Relaxed structures: P-3m1 MgI2(0001) on I4/mmm Bi2O2Se(101)

8 cells of MgI2(0001) on 5 of Bi2O2Se(101), with [11-20] along [1-3-1]; the film is strained by +4.3% and −0.1% in the plane and −1.0% along its normal. The learned potential PET-MAD placed the film on the substrate, for up to three pairs of terminations. DFT then relaxed up to 6 Å on each side of the interface, with the rest of the substrate held and the rest of the film rigid, and the same atoms of each slab alone.

The interface (60 Bi, 48 I, 24 Mg, 60 O and 30 Se atoms), relaxed in r2SCAN+rVV10:
222
Lattice="-5.8267 -6.4131 0 7.769 -12.8263 0 0 0 53.76" pbc="T T F"
Bi 1.927 -17.882 6.54
Bi -0.015 -11.469 6.54
Bi 3.869 -11.469 6.54
Bi -1.958 -5.056 6.54
Bi 1.927 -5.056 6.54
O 3.883 -16.646 6.717
O -1.944 -10.233 6.717
O 1.941 -10.233 6.717
O 5.825 -10.233 6.717
O -0.002 -3.82 6.717
Se 1.948 -13.403 7.641
Se 5.832 -13.403 7.641
Se -3.879 -6.99 7.641
Se 0.006 -6.99 7.641
Se 3.89 -6.99 7.641
O 1.942 -17.008 8.52
O -0.001 -10.595 8.52
O 3.884 -10.595 8.52
O -1.943 -4.182 8.52
O 1.942 -4.182 8.52
Bi -0.003 -15.814 8.729
Bi 3.882 -15.814 8.729
Bi -1.945 -9.4 8.729
Bi 1.94 -9.4 8.729
Bi -0.003 -2.987 8.729
Bi 1.941 -18.779 10.115
Bi -0.001 -12.366 10.115
Bi 3.883 -12.366 10.115
Bi -1.943 -5.953 10.115
Bi 1.941 -5.953 10.115
O -1.942 -11.073 10.4
O 1.942 -11.072 10.4
O 5.827 -11.073 10.4
O -3.884 -4.659 10.4
O 0 -4.659 10.4
Se 1.942 -14.534 11.321
Se 5.827 -14.534 11.321
Se -3.885 -8.121 11.321
Se 0 -8.121 11.321
Se 3.885 -8.121 11.321
O 1.942 -18.034 12.246
O 0 -11.621 12.246
O 3.885 -11.621 12.246
O -1.942 -5.208 12.246
O 1.942 -5.208 12.246
Bi 3.885 -16.832 12.628
Bi -1.942 -10.419 12.628
Bi 1.942 -10.419 12.628
Bi 5.827 -10.419 12.628
Bi 0 -4.006 12.628
Bi 0 -13.411 13.715
Bi 3.885 -13.411 13.715
Bi -1.942 -6.998 13.715
Bi 1.942 -6.998 13.715
Bi 0 -0.585 13.715
O -1.942 -12.21 14.097
O 1.942 -12.21 14.097
O 5.827 -12.21 14.097
O -3.885 -5.796 14.097
O 0 -5.796 14.097
Se 1.942 -15.71 15.023
Se -3.885 -9.297 15.023
Se 0 -9.297 15.023
Se 3.885 -9.297 15.023
Se -1.942 -2.884 15.023
O 1.942 -19.211 15.948
O 0 -12.798 15.948
O 3.884 -12.798 15.948
O -1.942 -6.385 15.948
O 1.942 -6.385 15.948
Bi -1.942 -11.596 16.33
Bi 1.942 -11.596 16.33
Bi 5.827 -11.596 16.33
Bi -3.884 -5.183 16.33
Bi 0 -5.183 16.33
Bi 0 -14.588 17.417
Bi 3.884 -14.588 17.417
Bi -1.942 -8.175 17.417
Bi 1.942 -8.175 17.417
Bi 0 -1.762 17.417
O 1.942 -13.386 17.799
O 5.827 -13.386 17.799
O -3.885 -6.973 17.799
O 0 -6.973 17.799
O 3.884 -6.973 17.799
Se 1.942 -16.887 18.725
Se 0 -10.473 18.725
Se 3.885 -10.473 18.725
Se -1.942 -4.06 18.725
Se 1.942 -4.06 18.725
O 0 -13.974 19.65
O 3.884 -13.974 19.65
O -1.942 -7.561 19.65
O 1.942 -7.561 19.65
O 0 -1.148 19.65
Bi -1.942 -12.772 20.032
Bi 1.942 -12.772 20.032
Bi 5.827 -12.772 20.032
Bi -3.885 -6.359 20.032
Bi 0 -6.359 20.032
Bi 0 -15.764 21.119
Bi 3.885 -15.764 21.119
Bi -1.942 -9.351 21.119
Bi 1.942 -9.351 21.119
Bi 0 -2.938 21.119
O 1.942 -14.562 21.501
O 5.827 -14.562 21.501
O -3.885 -8.149 21.501
O 0 -8.149 21.501
O 3.884 -8.149 21.501
Se 1.938 -18.09 22.4
Se 0.006 -11.678 22.395
Se 3.886 -11.679 22.404
Se -1.945 -5.261 22.389
Se 1.945 -5.262 22.386
O -1.943 -8.695 23.345
O 1.947 -8.7 23.348
O 0.004 -15.12 23.357
O 3.883 -15.118 23.359
O -0.004 -2.284 23.351
Bi 1.942 -13.831 23.626
Bi 5.828 -13.829 23.623
Bi -3.881 -7.405 23.618
Bi 0.004 -7.4 23.617
Bi 3.886 -7.408 23.623
Bi 3.886 -16.778 25.041
Bi -1.934 -10.359 25.005
Bi 1.944 -10.358 25.012
Bi 5.824 -10.362 25.034
Bi 0.009 -3.95 25.023
O 1.937 -15.602 25.239
O -3.878 -9.182 25.211
O 0.006 -9.178 25.205
O 3.884 -9.182 25.221
O -1.942 -2.776 25.231
Se -1.936 -6.388 26.137
Se 1.946 -6.391 26.121
Se 1.945 -19.223 26.187
Se -0.002 -12.815 26.158
Se 3.882 -12.818 26.2
O -0.021 -15.979 27.047
O -1.925 -9.564 27.006
O 1.933 -9.559 27.019
O 0.023 -3.159 27.026
O 3.882 -15.986 27.051
Bi 1.946 -14.73 27.228
Bi 5.838 -14.734 27.22
Bi -3.865 -8.311 27.2
Bi 0.015 -8.302 27.194
Bi 3.89 -8.307 27.211
I 1.006 -17.546 30.371
I -0.2 -13.537 30.426
I 2.704 -10.353 30.398
I -1.449 -9.562 30.447
I 1.485 -6.33 30.392
I -2.648 -5.525 30.374
I 3.911 -14.34 30.466
I 0.243 -2.333 30.477
Mg 3.243 -7.954 32.046
Mg -0.882 -7.131 32.035
Mg -4.991 -6.304 32.036
Mg 1.542 -15.178 32.075
Mg 4.503 -11.909 32.051
Mg 0.377 -11.13 32.077
Mg 2.052 -3.942 32.098
Mg -2.096 -3.154 32.099
I 3.34 -16.762 33.712
I 6.257 -13.535 33.699
I 2.135 -12.748 33.699
I -1.993 -11.965 33.698
I 5.041 -9.536 33.706
I 0.916 -8.732 33.697
I -3.215 -7.926 33.697
I -0.298 -4.751 33.707
I 1.039 -17.59 37.214
I 3.952 -14.383 37.214
I -0.175 -13.581 37.214
I 2.738 -10.375 37.214
I -1.389 -9.573 37.214
I 1.524 -6.367 37.214
I -2.603 -5.565 37.214
I 0.31 -2.358 37.214
Mg 1.602 -15.183 38.853
Mg 4.515 -11.976 38.853
Mg 0.388 -11.175 38.853
Mg 3.301 -7.968 38.853
Mg -0.826 -7.166 38.853
Mg -4.953 -6.365 38.853
Mg 2.087 -3.96 38.853
Mg -2.04 -3.158 38.853
I 3.378 -16.783 40.491
I 6.291 -13.577 40.491
I 2.164 -12.775 40.491
I -1.963 -11.974 40.491
I 5.077 -9.569 40.491
I 0.95 -8.767 40.491
I -3.177 -7.965 40.491
I -0.264 -4.759 40.491
I 1.064 -17.599 44.007
I 3.978 -14.392 44.007
I -0.15 -13.591 44.007
I 2.764 -10.384 44.007
I -1.363 -9.583 44.007
I 1.55 -6.376 44.007
I -2.577 -5.574 44.007
I 0.336 -2.368 44.007
Mg 1.629 -15.191 45.641
Mg 4.543 -11.985 45.641
Mg 0.416 -11.183 45.641
Mg 3.329 -7.977 45.641
Mg -0.798 -7.175 45.641
Mg -4.926 -6.373 45.641
Mg 2.115 -3.968 45.641
Mg -2.012 -3.167 45.641
I 3.404 -16.795 47.267
I 6.317 -13.589 47.267
I 2.19 -12.787 47.267
I -1.937 -11.985 47.267
I 5.104 -9.58 47.267
I 0.976 -8.779 47.267
I -3.151 -7.977 47.267
I -0.238 -4.771 47.267

The strained slab of P-3m1 MgI2(0001) alone (48 I and 24 Mg atoms), relaxed in r2SCAN+rVV10:
72
Lattice="-5.8267 -6.4131 0 7.769 -12.8263 0 0 0 30.24" pbc="T T F"
I 0.995 -17.558 6.707
I 3.91 -14.352 6.707
I -0.216 -13.548 6.709
I 2.695 -10.341 6.709
I -1.431 -9.538 6.707
I 1.48 -6.334 6.71
I -2.644 -5.53 6.708
I 0.269 -2.325 6.708
Mg 1.56 -15.151 8.337
Mg 4.473 -11.944 8.337
Mg 0.346 -11.14 8.336
Mg 3.26 -7.934 8.339
Mg -0.867 -7.131 8.337
Mg -4.996 -6.33 8.338
Mg 2.046 -3.927 8.338
Mg -2.081 -3.125 8.336
I 3.339 -16.752 9.973
I 6.253 -13.545 9.972
I 2.123 -12.747 9.972
I -2.002 -11.942 9.973
I 5.038 -9.538 9.969
I 0.911 -8.735 9.97
I -3.215 -7.934 9.971
I -0.304 -4.728 9.973
I 1.025 -17.578 13.48
I 3.939 -14.371 13.48
I -0.189 -13.569 13.48
I 2.725 -10.363 13.48
I -1.403 -9.561 13.48
I 1.511 -6.355 13.48
I -2.616 -5.553 13.48
I 0.297 -2.346 13.48
Mg 1.588 -15.171 15.119
Mg 4.502 -11.964 15.119
Mg 0.374 -11.163 15.119
Mg 3.288 -7.956 15.119
Mg -0.84 -7.154 15.119
Mg -4.967 -6.353 15.119
Mg 2.074 -3.948 15.119
Mg -2.054 -3.146 15.119
I 3.364 -16.771 16.758
I 6.278 -13.565 16.758
I 2.15 -12.763 16.758
I -1.977 -11.962 16.758
I 5.064 -9.557 16.758
I 0.937 -8.755 16.758
I -3.191 -7.953 16.758
I -0.277 -4.747 16.758
I 1.051 -17.587 20.274
I 3.964 -14.38 20.274
I -0.163 -13.579 20.274
I 2.75 -10.372 20.274
I -1.377 -9.571 20.274
I 1.536 -6.364 20.274
I -2.591 -5.562 20.274
I 0.323 -2.356 20.274
Mg 1.616 -15.179 21.907
Mg 4.529 -11.973 21.907
Mg 0.402 -11.171 21.907
Mg 3.315 -7.965 21.907
Mg -0.812 -7.163 21.907
Mg -4.939 -6.361 21.907
Mg 2.101 -3.956 21.907
Mg -2.026 -3.155 21.907
I 3.391 -16.783 23.533
I 6.304 -13.577 23.533
I 2.177 -12.775 23.533
I -1.951 -11.973 23.533
I 5.09 -9.568 23.533
I 0.963 -8.767 23.533
I -3.164 -7.965 23.533
I -0.251 -4.759 23.533
